Relaxed structures: Pnma GeSe(100) on P63/mmc WSe2(0001)

5 cells of GeSe(100) on 9 of WSe2(0001), with [02-1] along [5-4-10]; the film is strained by +1.1% and −3.0% in the plane and +0.5% along its normal. The learned potential PET-MAD placed the film on the substrate, for up to three pairs of terminations. DFT then relaxed up to 6 Å on each side of the interface, with the rest of the substrate held and the rest of the film rigid, and the same atoms of each slab alone.

The interface (50 Ge, 122 Se and 36 W atoms), relaxed in r2SCAN+rVV10:
208
Lattice="-1.6497 8.5719 0 -9.8979 0 0 0 0 64.8" pbc="T T F"
Se -8.242 0.946 6.863
Se -4.942 0.946 6.863
Se -1.643 0.946 6.863
Se -9.892 3.803 6.863
Se -6.592 3.803 6.863
Se -3.293 3.803 6.863
Se -8.242 6.66 6.863
Se -4.942 6.66 6.863
Se -1.643 6.66 6.863
W -9.894 1.898 8.527
W -6.595 1.898 8.527
W -3.296 1.898 8.527
W -8.245 4.755 8.527
W -4.945 4.755 8.527
W -1.646 4.755 8.527
W -9.894 7.613 8.527
W -6.595 7.613 8.527
W -3.296 7.613 8.527
Se -8.245 0.945 10.187
Se -4.945 0.945 10.187
Se -1.646 0.945 10.187
Se -9.894 3.802 10.187
Se -6.595 3.802 10.187
Se -3.296 3.802 10.187
Se -8.245 6.66 10.187
Se -4.945 6.66 10.187
Se -1.646 6.66 10.187
Se -9.898 1.905 13.503
Se -6.599 1.905 13.503
Se -3.299 1.905 13.503
Se -8.248 4.762 13.503
Se -4.949 4.762 13.503
Se -1.65 4.762 13.503
Se -9.898 7.619 13.503
Se -6.599 7.619 13.503
Se -3.299 7.619 13.503
W -8.248 0.952 15.169
W -4.949 0.952 15.169
W -1.65 0.952 15.169
W -9.898 3.81 15.169
W -6.599 3.81 15.169
W -3.299 3.81 15.169
W -8.248 6.667 15.169
W -4.949 6.667 15.169
W -1.65 6.667 15.169
Se -9.898 1.905 16.835
Se -6.599 1.905 16.835
Se -3.299 1.905 16.835
Se -8.248 4.762 16.835
Se -4.949 4.762 16.835
Se -1.65 4.762 16.835
Se -9.898 7.619 16.835
Se -6.599 7.619 16.835
Se -3.299 7.619 16.835
Se -8.248 0.952 20.045
Se -4.949 0.952 20.045
Se -1.65 0.952 20.045
Se -9.898 3.81 20.045
Se -6.599 3.81 20.045
Se -3.299 3.81 20.045
Se -8.248 6.667 20.045
Se -4.949 6.667 20.045
Se -1.65 6.667 20.045
W -9.898 1.905 21.711
W -6.599 1.905 21.711
W -3.299 1.905 21.711
W -8.248 4.762 21.711
W -4.949 4.762 21.711
W -1.65 4.762 21.711
W -9.898 7.619 21.711
W -6.599 7.619 21.711
W -3.299 7.619 21.711
Se -8.248 0.952 23.377
Se -4.949 0.952 23.377
Se -1.65 0.952 23.377
Se -9.898 3.81 23.377
Se -6.599 3.81 23.377
Se -3.299 3.81 23.377
Se -8.248 6.667 23.377
Se -4.949 6.667 23.377
Se -1.65 6.667 23.377
Se -0.001 -0.001 26.621
Se -8.246 2.855 26.618
Se -4.943 2.853 26.623
Se -1.651 2.859 26.623
Se -9.899 5.715 26.619
Se -6.592 5.711 26.622
Se -3.297 5.712 26.625
Se -8.245 8.568 26.618
Se -4.945 8.57 26.626
W -9.899 1.907 28.28
W -6.594 1.899 28.282
W -3.296 1.903 28.291
W -8.249 4.764 28.278
W -4.943 4.754 28.288
W -1.647 4.763 28.289
W -9.896 7.62 28.282
W -6.597 7.617 28.285
W -3.296 7.616 28.288
Se -9.894 0.005 29.947
Se -8.246 2.857 29.936
Se -6.598 5.707 29.941
Se -4.948 2.848 29.955
Se -1.644 2.86 29.956
Se -9.893 5.72 29.952
Se -3.295 5.712 29.957
Se -8.247 8.569 29.95
Se -4.946 8.566 29.953
Ge -4.795 0.362 33.129
Ge -9.114 2.071 33.141
Ge -3.474 3.779 33.135
Ge -7.782 5.509 33.134
Ge -2.175 7.204 33.139
Se -6.829 3.159 33.331
Se -1.207 4.863 33.349
Se -5.498 6.587 33.342
Se -9.799 8.296 33.336
Se -2.52 1.436 33.352
Se -5.344 0.586 35.61
Se -9.619 2.29 35.63
Se -4.025 4.01 35.615
Se -8.304 5.726 35.621
Se -2.696 7.432 35.625
Ge -6.299 2.926 35.833
Ge -4.973 6.351 35.845
Ge -9.262 8.066 35.838
Ge -1.995 1.203 35.857
Ge -10.572 4.632 35.853
Ge -7.953 1.634 38.613
Ge -2.344 3.348 38.613
Ge -6.633 5.062 38.613
Ge -10.922 6.777 38.613
Ge -5.314 8.491 38.613
Se -0.315 0.55 38.891
Se -4.604 2.264 38.891
Se -8.893 3.979 38.891
Se -3.284 5.693 38.891
Se -7.573 7.407 38.891
Se -7.412 1.409 41.123
Se -1.803 3.123 41.123
Se -6.092 4.837 41.123
Se -10.381 6.552 41.123
Se -4.772 8.266 41.123
Ge -0.858 0.781 41.398
Ge -5.147 2.495 41.398
Ge -9.437 4.21 41.398
Ge -3.828 5.924 41.398
Ge -8.117 7.638 41.398
Ge -4.796 0.386 44.097
Ge -9.085 2.1 44.097
Ge -3.477 3.815 44.097
Ge -7.766 5.529 44.097
Ge -2.157 7.244 44.097
Se -2.537 1.467 44.374
Se -6.826 3.181 44.374
Se -1.217 4.895 44.374
Se -5.506 6.61 44.374
Se -9.795 8.324 44.374
Se -5.34 0.608 46.602
Se -9.629 2.322 46.602
Se -4.02 4.036 46.602
Se -8.309 5.751 46.602
Se -2.7 7.465 46.602
Ge -1.99 1.237 46.88
Ge -6.279 2.952 46.88
Ge -10.568 4.666 46.88
Ge -4.96 6.38 46.88
Ge -9.249 8.095 46.88
Ge -7.953 1.634 49.578
Ge -2.344 3.348 49.578
Ge -6.633 5.062 49.578
Ge -10.922 6.777 49.578
Ge -5.314 8.491 49.578
Se -0.315 0.55 49.855
Se -4.604 2.264 49.855
Se -8.893 3.979 49.855
Se -3.284 5.693 49.855
Se -7.573 7.407 49.855
Se -7.412 1.409 52.087
Se -1.803 3.123 52.087
Se -6.092 4.837 52.087
Se -10.381 6.552 52.087
Se -4.772 8.266 52.087
Ge -0.858 0.781 52.362
Ge -5.147 2.495 52.362
Ge -9.437 4.21 52.362
Ge -3.828 5.924 52.362
Ge -8.117 7.638 52.362
Ge -4.792 0.425 55.189
Ge -9.081 2.139 55.189
Ge -3.472 3.853 55.189
Ge -7.761 5.568 55.189
Ge -2.152 7.282 55.189
Se -2.52 1.506 55.406
Se -6.809 3.221 55.406
Se -1.2 4.935 55.406
Se -5.489 6.649 55.406
Se -9.778 8.364 55.406
Se -5.332 0.652 57.669
Se -9.621 2.366 57.669
Se -4.013 4.08 57.669
Se -8.302 5.795 57.669
Se -2.693 7.509 57.669
Ge -1.994 1.277 57.889
Ge -6.283 2.992 57.889
Ge -10.572 4.706 57.889
Ge -4.963 6.421 57.889
Ge -9.252 8.135 57.889

The strained slab of Pnma GeSe(100) alone (50 Ge and 50 Se atoms), relaxed in r2SCAN+rVV10:
100
Lattice="-1.6497 8.5719 0 -9.8979 0 0 0 0 38.4" pbc="T T F"
Ge -4.833 0.356 6.832
Ge -9.121 2.068 6.833
Ge -3.513 3.785 6.832
Ge -7.802 5.498 6.831
Ge -2.195 7.212 6.83
Se -2.564 1.445 7.042
Se -6.853 3.158 7.04
Se -1.243 4.874 7.041
Se -5.534 6.588 7.041
Se -9.823 8.299 7.041
Se -5.357 0.582 9.31
Se -9.648 2.296 9.31
Se -4.038 4.011 9.31
Se -8.328 5.726 9.309
Se -2.719 7.439 9.309
Ge -2.02 1.209 9.537
Ge -6.309 2.924 9.536
Ge -10.598 4.638 9.536
Ge -4.989 6.353 9.536
Ge -9.278 8.068 9.536
Ge -7.994 1.575 12.33
Ge -2.385 3.289 12.33
Ge -6.674 5.004 12.33
Ge -10.963 6.718 12.33
Ge -5.355 8.432 12.33
Se -0.356 0.491 12.607
Se -4.645 2.205 12.607
Se -8.934 3.92 12.607
Se -3.325 5.634 12.607
Se -7.614 7.349 12.607
Se -7.453 1.35 14.839
Se -1.844 3.064 14.839
Se -6.133 4.779 14.839
Se -10.422 6.493 14.839
Se -4.813 8.207 14.839
Ge -0.899 0.722 15.114
Ge -5.189 2.437 15.114
Ge -9.478 4.151 15.114
Ge -3.869 5.865 15.114
Ge -8.158 7.58 15.114
Ge -4.838 0.327 17.814
Ge -9.127 2.042 17.814
Ge -3.518 3.756 17.814
Ge -7.807 5.47 17.814
Ge -2.198 7.185 17.814
Se -2.578 1.408 18.091
Se -6.867 3.122 18.091
Se -1.258 4.837 18.091
Se -5.548 6.551 18.091
Se -9.837 8.265 18.091
Se -5.381 0.549 20.319
Se -9.67 2.263 20.319
Se -4.061 3.978 20.319
Se -8.35 5.692 20.319
Se -2.741 7.406 20.319
Ge -2.031 1.179 20.596
Ge -6.32 2.893 20.596
Ge -10.61 4.607 20.596
Ge -5.001 6.322 20.596
Ge -9.29 8.036 20.596
Ge -7.994 1.575 23.294
Ge -2.385 3.289 23.294
Ge -6.674 5.004 23.294
Ge -10.963 6.718 23.294
Ge -5.355 8.432 23.294
Se -0.356 0.491 23.571
Se -4.645 2.205 23.571
Se -8.934 3.92 23.571
Se -3.325 5.634 23.571
Se -7.614 7.349 23.571
Se -7.453 1.35 25.803
Se -1.844 3.064 25.803
Se -6.133 4.779 25.803
Se -10.422 6.493 25.803
Se -4.813 8.207 25.803
Ge -0.899 0.722 26.078
Ge -5.189 2.437 26.078
Ge -9.478 4.151 26.078
Ge -3.869 5.865 26.078
Ge -8.158 7.58 26.078
Ge -4.833 0.366 28.905
Ge -9.122 2.08 28.905
Ge -3.513 3.795 28.905
Ge -7.802 5.509 28.905
Ge -2.193 7.223 28.905
Se -2.561 1.447 29.122
Se -6.85 3.162 29.122
Se -1.241 4.876 29.122
Se -5.53 6.59 29.122
Se -9.819 8.305 29.122
Se -5.373 0.593 31.386
Se -9.663 2.307 31.386
Se -4.054 4.022 31.386
Se -8.343 5.736 31.386
Se -2.734 7.45 31.386
Ge -2.035 1.219 31.605
Ge -6.324 2.933 31.605
Ge -10.614 4.647 31.605
Ge -5.005 6.362 31.605
Ge -9.294 8.076 31.605
